Relaxed surfaces of Cu2ZnSiSSe3 (Pc)

Miller indices refer to the conventional cell with roughly a = 6.4 Å, b = 6.7 Å, c = 10.0 Å, beta = 129.5°. A slab's termination, or an adsorbate's site, needn't be the most stable one. Unless it was free, the lattice is the bulk crystal's, which may come from another functional.

A (010) slab (8 Cu, 4 S, 12 Se, 4 Si and 4 Zn atoms), relaxed in r2SCAN:
32
Lattice="6.3301 0 0 -0.0064 7.7065 0 0 0 25.221" pbc="T T F"
Se 3.86 5.813 6.947
Se 3.889 1.87 6.987
Cu 6.038 5.871 7.741
Zn 6.098 1.834 7.82
S 1.001 7.65 7.986
Si 3.197 7.659 8.051
Cu 3.331 3.868 8.315
Se 0.869 3.893 8.359
Cu 0.03 7.704 10.052
Se 3.967 0.066 10.239
S 4.16 3.852 10.453
Si 6.324 3.89 10.486
Se 0.792 1.963 11.449
Cu 3.192 2.04 11.408
Zn 3.224 5.759 11.405
Se 0.758 5.802 11.49
Se 3.926 1.949 13.731
Zn 0.063 1.906 13.816
Se 3.954 5.816 13.772
Cu 0.024 5.893 13.813
Si 3.162 0.037 14.735
S 0.991 7.705 14.768
Se 0.799 3.919 14.982
Cu 3.198 3.851 15.169
Cu 0.169 0.015 16.907
Se 4.038 0.04 16.862
Si 0.035 3.806 17.17
S 4.169 3.797 17.235
Zn 2.93 5.687 17.401
Cu 2.876 2.018 17.48
Se 0.721 5.724 18.234
Se 0.698 1.96 18.274

A (011) slab (12 Cu, 6 S, 18 Se, 6 Si and 6 Zn atoms), relaxed in r2SCAN with the first 16 atoms held:
48
Lattice="6.3301 0 0 -0.0064 10.1877 0 0 0 28.2054" pbc="T T F"
Se 0.791 5.204 12.11
Cu 3.198 5.203 12.208
Zn 0.023 2.923 12.538
Se 3.896 2.878 12.482
Zn 3.185 8.633 13.25
Se 0.728 8.682 13.303
S 4.122 6.562 13.776
Si 6.287 6.567 13.755
S 0.96 2.104 14.511
Si 3.125 2.126 14.509
Se 3.94 0.032 14.988
Cu 0.006 0.104 14.978
Cu 3.168 5.811 15.688
Se 0.771 5.791 15.757
Cu 0.036 3.459 16.083
Se 3.96 3.556 16.095
Se 0.77 0.878 7.019
Se 3.909 8.6 7.403
Cu 2.983 0.566 7.814
Se 0.728 4.357 8.101
Zn 6.122 9.193 8.125
S 4.162 2.278 8.581
Si 0.022 2.271 8.672
Zn 2.947 4.184 8.899
S 0.996 7.841 9.494
Si 3.15 7.995 9.465
Cu 0.09 5.806 9.912
Se 4.026 5.942 10.036
Cu 3.186 1.548 10.533
Se 0.782 1.456 10.676
Cu 0.041 9.264 11.012
Se 3.96 9.445 11.032
Se 0.789 9.527 17.121
Cu 3.186 9.52 17.32
Se 3.889 7.206 17.517
Zn 0.001 7.281 17.672
Se 0.793 2.799 18.267
Zn 3.243 2.863 18.386
Si 0.005 0.698 18.834
S 4.164 0.775 18.761
Cu 6.147 4.566 19.454
S 0.964 6.445 19.63
Si 3.174 6.494 19.625
Se 3.918 4.39 20.121
Cu 2.963 9.748 20.177
Cu 6.147 8.137 20.548
Se 0.775 0.106 20.841
Se 3.911 7.856 21.242

A (032) slab (24 Cu, 12 S, 36 Se, 12 Si and 12 Zn atoms), relaxed in r2SCAN with the first 48 atoms held:
96
Lattice="6.3301 0 0 -0.0193 26.6853 0 0 0 27.5279" pbc="T T F"
Se 3.933 3.929 10.918
Cu 0 4.001 10.922
Si 6.281 10.579 10.941
Se 0.722 12.741 10.897
Se 3.883 17.201 10.919
S 4.116 10.57 10.961
Zn 0.01 17.235 10.983
Se 0.778 19.556 10.993
Cu 3.185 19.536 11.089
Cu 0.03 7.087 12.64
Se 3.953 7.18 12.67
Cu 3.162 9.472 12.697
Se 3.896 0.52 12.843
Se 0.765 9.439 12.761
Se 3.927 13.933 12.842
Cu -0.007 14.005 12.846
S 0.948 16.057 12.765
Si 3.112 16.079 12.767
Se 0.715 22.745 12.822
Zn 3.172 22.707 12.76
Zn 0.023 0.554 12.907
Se 0.791 2.875 12.918
S 4.109 20.574 12.885
Si 6.274 20.584 12.865
Cu 3.198 2.855 13.013
Cu 0.023 17.092 14.564
Se 3.947 17.184 14.595
Cu 3.155 19.476 14.621
Zn 3.185 6.026 14.684
Se 0.728 6.064 14.746
Se 0.758 19.443 14.685
S 0.941 26.062 14.69
Si 3.106 26.084 14.692
S 4.122 3.893 14.81
Si 6.287 3.902 14.79
Se 3.89 10.524 14.767
Zn 0.016 10.558 14.831
Se 0.785 12.879 14.842
Se 3.92 23.938 14.767
Cu -0.013 24.009 14.77
Cu 3.192 12.859 14.937
Cu 0.036 0.411 16.489
Se 3.96 0.503 16.519
Cu 3.168 2.795 16.545
Se 0.771 2.762 16.609
S 0.954 9.381 16.614
Si 3.119 9.403 16.616
Zn 3.178 16.03 16.608
Se 3.839 23.721 7.031
Se 0.705 26.282 7.102
Zn 6.056 24.208 7.762
Cu 2.91 25.756 7.807
S 0.941 22.628 8.835
S 4.099 0.596 8.916
Se 0.624 2.793 8.862
Se 3.864 7.09 8.936
Se 3.788 20.473 8.891
Si 3.138 22.614 8.921
Si 6.292 0.621 8.994
Se 0.725 9.597 9.028
Zn 2.862 2.414 9.464
Cu 5.966 20.981 9.489
Zn 6.088 7.535 9.706
Cu 2.932 9.122 9.762
Cu 6.305 23.672 10.631
Se 3.9 23.862 10.724
Cu 3.118 26.195 10.697
Si 3.117 6.083 10.842
Se 0.711 26.11 10.805
S 0.957 5.998 10.854
Zn 2.934 12.402 11.429
Cu 6.069 7.592 16.222
Se 0.738 16.02 16.589
Se 3.832 7.224 16.7
S 4.118 13.914 16.717
Se 3.855 20.534 16.691
Si 6.287 13.854 16.776
Zn 6.306 20.554 16.825
Se 0.759 22.884 16.753
Cu 3.159 22.882 16.981
Cu 6.114 10.832 17.887
Cu 2.918 12.453 17.877
Zn 2.894 25.625 18.034
Cu 6.101 17.55 18.087
Se 3.878 10.378 18.489
Se 0.728 12.88 18.631
Se 3.859 17.208 18.629
S 0.926 19.354 18.597
Si 3.138 19.374 18.592
Se 0.669 26.117 18.64
Si -0.011 23.921 18.689
S 4.126 23.901 18.78
Cu 6.107 20.82 19.844
Cu 2.895 22.386 19.85
Se 3.881 20.341 20.476
Se 0.709 22.888 20.54
